Relaxed structures: Fm-3m Au(111) on R-3m Th3N4(0001)

7 cells of Au(111) on 4 of Th3N4(0001), with [12-3] along [1-210]; the film is strained by +0.7% and +0.7% in the plane and −1.0% along its normal. The learned potential PET-MAD placed the film on the substrate, for up to three pairs of terminations. DFT then relaxed up to 6 Å on each side of the interface, with the rest of the substrate held and the rest of the film rigid, and the same atoms of each slab alone.

The interface (Au35N32Th24), relaxed in r2SCAN+rVV10:
91
Lattice="7.744 0 0 -3.872 6.7065 0 0 0 43.2" pbc="T T F"
N 1.919 1.102 7.55
N 5.792 1.102 7.55
N -0.017 4.456 7.55
N 3.855 4.456 7.55
Th -0.017 2.219 8.121
Th 3.855 2.219 8.121
Th -1.953 5.572 8.121
Th 1.919 5.572 8.121
N -1.931 3.352 9.944
N 1.941 3.352 9.944
N -3.867 6.705 9.944
N 0.005 6.705 9.944
Th 1.921 1.105 11.153
Th 5.793 1.105 11.153
Th -0.014 4.458 11.153
Th 3.857 4.458 11.153
N 0 2.236 12.337
N 3.872 2.236 12.337
N -1.936 5.589 12.337
N 1.936 5.589 12.337
Th 0 0 14.181
Th 3.872 0 14.181
Th -1.936 3.353 14.181
Th 1.936 3.353 14.181
N 1.936 1.118 14.757
N 5.808 1.118 14.757
N 0 4.471 14.757
N 3.872 4.471 14.757
N 0 0 16.632
N 3.872 0 16.632
N -1.936 3.353 16.632
N 1.936 3.353 16.632
Th 1.936 1.118 17.208
Th 5.808 1.118 17.208
Th 0 4.471 17.208
Th 3.872 4.471 17.208
N 0 2.236 19.052
N 3.872 2.236 19.052
N -1.936 5.589 19.052
N 1.936 5.589 19.052
Th 1.942 3.375 20.201
Th 0.015 6.689 20.203
Th 3.847 6.7 20.201
Th 5.806 3.353 20.373
N 5.776 0.97 21.378
N 0.146 4.516 21.381
N 3.761 4.572 21.378
N 1.937 1.12 21.615
N -1.936 3.353 23.069
Th 1.936 5.587 23.126
Th 3.865 2.171 23.28
Th 0.058 2.26 23.278
Th -1.985 5.625 23.284
N 7.669 0.038 23.839
N 2.007 3.397 23.842
N 0.005 6.622 23.839
Au 6.989 0.18 26.029
Au 2.474 3.913 26.032
Au 0.225 5.95 26.034
Au 1.938 1.109 26.275
Au 4.769 2.069 26.283
Au -0.312 3.089 26.278
Au -2.524 4.887 26.278
Au 1.948 5.596 28.327
Au 3.62 0.783 28.571
Au 6.396 1.719 28.58
Au 1.397 2.749 28.566
Au 4.106 3.669 28.581
Au -0.798 4.684 28.576
Au -3.064 6.543 28.567
Au 5.263 0.496 30.883
Au 0.285 1.454 30.883
Au 3.05 2.412 30.883
Au -1.928 3.37 30.883
Au 0.838 4.328 30.883
Au 3.603 5.286 30.883
Au -1.375 6.244 30.883
Au 6.923 0.171 33.229
Au 1.945 1.129 33.229
Au 4.711 2.088 33.229
Au -0.267 3.046 33.229
Au 2.498 4.004 33.229
Au -2.48 4.962 33.229
Au 0.286 5.92 33.229
Au 3.606 0.81 35.629
Au 6.372 1.768 35.629
Au 1.394 2.726 35.629
Au 4.159 3.685 35.629
Au -0.819 4.643 35.629
Au 1.947 5.601 35.629
Au -3.032 6.559 35.629

The strained slab of Fm-3m Au(111) alone (Au35), relaxed in r2SCAN+rVV10:
35
Lattice="7.744 0 0 -3.872 6.7065 0 0 0 23.04" pbc="T T F"
Au 6.91 0.132 6.836
Au 1.931 1.09 6.836
Au 4.698 2.048 6.836
Au -0.281 3.007 6.836
Au 2.484 3.964 6.836
Au -2.494 4.922 6.836
Au 0.272 5.881 6.836
Au 3.598 0.779 9.198
Au 6.364 1.737 9.198
Au 1.386 2.695 9.198
Au 4.151 3.653 9.198
Au -0.827 4.611 9.198
Au 1.939 5.569 9.198
Au -3.039 6.527 9.198
Au 5.265 0.478 11.526
Au 0.287 1.436 11.526
Au 3.052 2.394 11.526
Au -1.926 3.353 11.526
Au 0.84 4.311 11.526
Au 3.605 5.269 11.526
Au -1.373 6.227 11.526
Au 6.926 0.154 13.872
Au 1.947 1.112 13.872
Au 4.713 2.07 13.872
Au -0.265 3.028 13.872
Au 2.5 3.986 13.872
Au -2.478 4.944 13.872
Au 0.288 5.902 13.872
Au 3.608 0.793 16.272
Au 6.374 1.751 16.272
Au 1.396 2.709 16.272
Au 4.161 3.667 16.272
Au -0.817 4.625 16.272
Au 1.949 5.583 16.272
Au -3.03 6.541 16.272
